Relaxed point defects in AgAu2Sc3O6 (C2/m)

Each is one defect in a periodic cell, named by the atoms that it adds and removes. Nearby atoms may have rearranged, and its site needn't be the most stable one. Unless it was free, the lattice is the bulk crystal's, which may come from another functional.

Au in place of one O atom (Ag5Au11O29Sc15, charge -3), loosely relaxed in r2SCAN:
60
Lattice="-7.4363 0 6.139 0 9.659 0 -6.5124 4.8295 -6.1441" pbc="T T T"
Au -5.949 7.383 -4.837
O -6.447 11.399 -4.089
O -6.621 4.715 -3.908
Sc -4.571 4.981 -3.469
Sc -7.409 9.623 -3.461
Sc -10.188 8.033 -3.09
Sc -4.602 11.256 -3.063
Sc -10.214 11.182 -2.912
Sc -7.395 12.844 -2.882
Sc -7.436 6.299 -2.845
Sc -4.453 8.074 -2.69
O -11.094 6.433 -2.263
O -2.919 4.717 -2.183
O -5.691 9.651 -2.197
O -8.281 8.063 -2.117
O -8.291 11.108 -2.088
O -11.141 12.87 -2.098
O -5.491 3.184 -2.038
O -8.461 4.761 -1.966
O -5.555 6.42 -1.972
O -11.172 9.561 -2.011
O -2.716 11.243 -2.04
O -2.538 8.175 -1.853
Au -0.738 4.194 -0.199
Au -8.364 8.011 -0.057
Ag -5.679 9.683 -0.113
Au -8.363 11.187 -0.068
Au -11.087 12.711 -0.059
Au -2.664 1.635 -0.003
Au -5.562 3.185 -0.037
Ag -3.275 4.946 -0.035
Au -11.527 5.825 -0.01
Au -5.616 6.443 0.043
Ag -0.126 9.63 -0.002
Au -13.79 11.568 0.005
Ag -8.631 4.937 0.115
Au -2.668 8.049 0.146
Ag -11.437 9.342 0.093
O -8.359 11.261 1.945
O -2.662 1.586 2.035
O -11.09 3.1 1.98
O -5.524 3.255 1.973
O -8.342 7.988 1.986
O -5.503 9.618 1.954
O -2.878 4.846 2.114
O -5.517 6.39 2.057
O -2.743 7.946 2.145
O -8.339 4.9 2.185
O -11.111 9.614 2.182
O -10.9 6.674 2.411
Sc -6.467 8.073 2.948
Sc -6.44 1.589 3.01
Sc -3.698 9.648 2.987
Sc -9.211 9.651 2.961
Sc -9.249 3.219 3.085
Sc -6.481 4.781 3.114
Sc -9.236 6.368 3.359
O -7.371 3.122 3.915
O -7.392 9.654 3.92
O -7.233 6.557 4.103

Au in place of one O atom (Ag5Au11O29Sc15, charge +2, atomic moments summing to 0.9 μB), loosely relaxed in r2SCAN:
60
Lattice="-7.4363 0 6.139 0 9.659 0 -6.5124 4.8295 -6.1441" pbc="T T T"
Ag -6.515 14.337 -6.13
Au -5.735 7.369 -5.256
O -6.492 11.292 -4.12
O -6.481 4.758 -4.024
Sc -4.609 4.775 -3.079
Sc -10.208 8.058 -3.068
Sc -7.501 9.729 -3.116
Sc -4.614 11.21 -3.085
Sc -7.463 6.306 -3.017
Sc -10.272 11.238 -2.996
Sc -7.422 12.867 -3.039
Sc -4.474 8.058 -2.854
O -5.642 9.585 -2.176
O -8.378 4.795 -2.084
O -2.787 4.815 -2.056
O -5.586 6.46 -2.065
O -8.266 8.037 -2.127
O -11.167 9.619 -2.055
O -5.543 3.16 -2.023
O -11.063 6.414 -2.017
O -2.656 8.025 -1.973
O -8.347 11.242 -2.031
O -2.755 11.249 -2.023
O -11.163 12.882 -2.028
Au -8.312 8.026 -0.058
Au -2.723 1.612 0.001
Au -5.553 3.135 0.006
Ag -8.332 4.761 0.003
Ag -3.361 5.14 0.005
Au -10.889 6.34 0.008
Au -5.694 6.532 -0.012
Ag -11.148 9.573 0.041
Ag -5.628 9.663 -0.043
Au -8.34 11.237 0.004
Au -13.886 11.28 -0.004
Au -11.17 12.831 0.003
Au -1.089 3.945 0.092
Au -2.736 8.06 0.051
O -2.749 1.594 2.026
O -11.143 3.174 2.032
O -5.517 3.165 2.032
O -5.579 6.445 2.019
O -8.347 8.013 1.991
O -8.337 11.246 2.025
O -8.337 4.822 2.082
O -2.852 4.874 2.102
O -11.063 6.419 2.07
O -2.78 8.003 2.065
O -11.098 9.602 2.144
O -5.551 9.661 2.064
Sc -6.489 8.07 3.035
Sc -3.731 9.633 3.013
Sc -9.226 9.657 3.032
Sc -6.488 1.597 3.137
Sc -9.23 3.213 3.084
Sc -6.489 4.759 3.077
Sc -9.214 6.377 3.078
O -7.41 3.19 4.028
O -7.372 6.433 4.119
O -7.418 9.631 4.064

Au in place of one O atom (Ag5Au11O29Sc15, charge -2, atomic moments summing to 0.8 μB), loosely relaxed in r2SCAN:
60
Lattice="-7.4363 0 6.139 0 9.659 0 -6.5124 4.8295 -6.1441" pbc="T T T"
Au -5.516 7.311 -5.126
O -6.472 11.374 -4.082
O -6.564 4.741 -4.009
Sc -4.548 4.873 -3.401
Sc -7.479 9.708 -3.294
Sc -7.447 6.334 -3.061
Sc -10.26 11.221 -2.967
Sc -4.62 11.237 -3.024
Sc -7.404 12.891 -2.951
Sc -4.456 8.081 -2.612
O -2.837 4.743 -2.184
O -11.121 6.489 -2.233
O -8.278 8.057 -2.166
O -5.493 3.244 -2.065
O -5.718 9.65 -2.144
O -8.33 11.206 -2.065
O -11.189 12.834 -2.065
O -8.393 4.838 -2.048
O -5.646 6.445 -2.027
O -11.18 9.594 -2.026
O -2.726 11.234 -2.037
O -2.533 8.144 -1.87
Ag -3.243 5.157 -0.066
Au -8.357 8.018 -0.095
Au -2.729 1.586 -0.014
Au -5.543 3.241 -0.049
Ag -8.43 4.9 0.04
Au -11.225 5.607 -0.011
Au -5.676 6.466 0.002
Ag -5.665 9.705 -0.049
Au -8.346 11.23 -0.04
Au -13.888 11.385 0.005
Au -11.119 12.582 -0.025
Au -2.674 8.085 0.134
Ag -11.225 9.523 0.092
Au -0.922 3.934 0.206
O -2.745 1.573 2.015
O -11.091 3.032 2.017
O -5.559 3.253 1.968
O -5.57 6.415 2.029
O -8.362 7.995 1.961
O -5.533 9.617 2.023
O -8.342 11.261 1.975
O -8.328 4.861 2.117
O -2.904 4.896 2.116
O -2.773 8.009 2.139
O -11.134 9.595 2.217
O -11.036 6.665 2.442
Sc -3.706 3.224 3.028
Sc -6.496 8.062 2.997
Sc -9.227 9.661 2.974
Sc -3.744 0.01 3.076
Sc -6.461 1.613 3.067
Sc -9.234 3.214 3.096
Sc -6.501 4.773 3.117
Sc -9.24 6.392 3.178
O -7.4 3.171 3.997
O -7.413 9.649 3.96
O -7.336 6.48 4.111
Ag -7.444 9.585 6.105

Au in place of one Sc atom (Ag5Au11O30Sc14, charge -2), relaxed in r2SCAN:
60
Lattice="-7.4363 0 6.139 0 9.659 0 -6.5124 4.8295 -6.1441" pbc="T T T"
Ag -6.487 4.832 -6.112
O -6.283 7.622 -4.299
O -6.276 11.704 -4.305
O -6.489 4.832 -4.011
Sc -10.212 4.832 -3.081
Sc -4.666 4.826 -3.081
Sc -7.437 6.447 -3.072
Sc -4.684 8.061 -3.147
Au -7.458 9.66 -3.116
Sc -4.688 11.255 -3.145
Sc -7.44 12.871 -3.079
Sc -10.19 8.063 -3.005
Sc -10.194 11.257 -2.997
O -8.39 4.827 -2.146
O -2.788 4.828 -2.068
O -11.209 6.406 -2.051
O -11.197 9.658 -2.091
O -5.554 9.659 -2.138
O -11.207 12.913 -2.054
O -5.554 3.195 -2.024
O -5.552 6.461 -2.024
O -2.81 8.016 -2.035
O -2.81 11.302 -2.035
O -8.59 11.695 -1.851
O -8.599 7.615 -1.847
Ag -5.622 9.647 -0.051
Au -2.812 1.641 -0.007
Au -5.556 3.197 -0.002
Ag -8.391 4.826 -0.043
Ag -2.765 4.847 0.019
Au -11.158 6.394 -0.009
Au -5.552 6.463 -0.001
Au -2.814 8.024 -0.007
Ag -11.157 9.655 -0.004
Au -11.159 12.921 -0.01
Au -8.459 7.904 0.099
Au -8.457 11.408 0.097
O -2.811 1.638 2.016
O -5.558 3.186 2.026
O -11.105 3.25 2.031
O -11.107 6.408 2.035
O -5.557 6.471 2.027
O -2.813 8.022 2.015
O -5.575 9.66 2.044
O -8.363 4.829 2.066
O -2.856 4.831 2.099
O -8.392 8.075 2.106
O -11.117 9.659 2.084
O -8.392 11.242 2.106
Sc -6.503 1.579 3.041
Sc -6.484 4.828 2.976
Sc -6.503 8.081 3.037
Sc -9.297 3.247 3.083
Sc -9.297 6.409 3.086
Sc -9.316 9.66 3.158
O -7.409 3.242 4.024
O -7.409 6.416 4.021
O -7.435 9.658 4.063
Au -7.346 3.079 6.032
Au -7.342 6.584 6.029

Au in place of one Sc atom (Ag5Au11O30Sc14, charge -1, atomic moments summing to 0.9 μB), relaxed in r2SCAN:
60
Lattice="-7.4363 0 6.139 0 9.659 0 -6.5124 4.8295 -6.1441" pbc="T T T"
O -6.356 11.568 -4.255
O -6.384 7.788 -4.235
O -6.485 4.838 -4.028
Sc -4.659 4.83 -3.065
Sc -7.444 6.426 -3.07
Sc -4.667 8.062 -3.131
Au -7.44 9.659 -3.08
Sc -4.668 11.264 -3.135
Sc -7.437 12.892 -3.087
Sc -10.214 8.054 -3.021
Sc -10.214 11.256 -3.024
O -8.396 4.821 -2.13
O -2.793 4.83 -2.077
O -11.188 9.657 -2.103
O -5.572 9.664 -2.121
O -11.181 12.893 -2.052
O -5.563 3.199 -2.032
O -11.189 6.416 -2.049
O -5.563 6.465 -2.033
O -2.807 8.024 -2.038
O -2.805 11.296 -2.038
O -8.526 7.751 -1.903
O -8.496 11.529 -1.922
Au -2.806 1.633 -0.007
Au -5.559 3.2 -0.005
Ag -13.922 4.838 0.012
Ag -8.395 4.822 -0.031
Ag -2.754 4.839 0.016
Au -11.16 6.417 -0.008
Au -5.557 6.462 -0.006
Au -2.808 8.026 -0.007
Ag -5.616 9.649 -0.03
Ag -11.157 9.657 -0.008
Au -11.156 12.9 -0.01
Au -8.431 7.944 0.072
Au -8.416 11.356 0.061
O -2.808 1.631 2.021
O -11.128 3.242 2.03
O -5.564 3.192 2.026
O -11.136 6.425 2.034
O -5.561 6.463 2.025
O -2.806 8.023 2.02
O -8.364 4.83 2.072
O -2.797 4.824 2.107
O -8.388 8.063 2.086
O -11.13 9.66 2.086
O -5.574 9.658 2.062
O -8.388 11.256 2.079
Sc -6.507 1.582 3.047
Sc -6.493 4.828 2.996
Sc -6.506 8.076 3.046
Sc -9.297 3.246 3.078
Sc -9.298 6.413 3.079
Sc -9.311 9.66 3.131
Sc -3.71 9.658 3.051
O -7.416 3.231 4.046
O -7.416 6.427 4.039
O -7.44 9.658 4.054
Au -7.386 3.131 6.065
Au -7.371 6.546 6.053
